Relaxed surfaces of La4Bi2O (I4/mmm)

Miller indices refer to the conventional cell with roughly a = 4.7 Å, c = 18.5 Å. A slab's termination, or an adsorbate's site, needn't be the most stable one. Unless it was free, the lattice is the bulk crystal's, which may come from another functional.

A (001) slab with N added as an adsorbate (Bi4La8NO2), relaxed in RPBE with the first 10 atoms held:
15
Lattice="4.8636 4.8636 0 -4.8636 4.8636 0 0 0 22.1846" pbc="T T F"
La 0 0 7.149
La 0 4.864 7.149
Bi -2.432 2.432 7.211
Bi 2.432 2.432 7.211
O 0 0 9.842
La 0 2.432 9.842
La -2.432 4.864 9.842
O 0 4.864 9.842
La 2.432 4.864 9.842
La 0 7.295 9.842
N -0.001 2.432 12.241
Bi -2.033 7.295 12.536
Bi 2.033 7.295 12.532
La -0.001 0.314 12.814
La -0.001 4.55 12.814

A (001) slab with N added as an adsorbate (Bi4La8NO2), relaxed in RPBE with the first 10 atoms held:
15
Lattice="4.8636 4.8636 0 -4.8636 4.8636 0 0 0 22.1846" pbc="T T F"
La 0 0 7.149
La 0 4.864 7.149
Bi -2.432 2.432 7.211
Bi 2.432 2.432 7.211
O 0 0 9.842
La 0 2.432 9.842
La -2.432 4.864 9.842
O 0 4.864 9.842
La 2.432 4.864 9.842
La 0 7.295 9.842
Bi -2.346 7.338 12.356
Bi 2.346 7.338 12.356
La 0 4.633 13.511
La 0 1.078 14.065
N 0 2.997 14.822
